Relaxed crystal structures

CuFe2O4 (I41/amd), relaxed in r2SCAN:
{"group": "I4_1/amd", "origin": 2, "cell": {"a": 5.961, "c": 8.282}, "sites": [["Fe", "8c", 0, 0, 0], ["Cu", "4b", 0, 0.25, 0.375], ["O", "16h", 0, 0.0228, 0.7584]]}

NiMn2O4 (Fdd2), relaxed in r2SCAN:
{"group": "Fdd2", "cell": {"a": 8.287, "b": 9.359, "c": 7.608}, "sites": [["Ni", "8a", 0, 0, 0], ["Mn", "16b", 0.1153, 0.1277, 0.6053], ["O", "16b", 0.0982, 0.1151, 0.3546], ["O", "16b", 0.1157, 0.3801, 0.106]]}

CdNi2O4 (I41/amd), relaxed in r2SCAN:
{"group": "I4_1/amd", "origin": 2, "cell": {"a": 5.723, "c": 9.301}, "sites": [["Ni", "8c", 0, 0, 0], ["Cd", "4b", 0, 0.25, 0.375], ["O", "16h", 0, 0.0356, 0.7725]]}
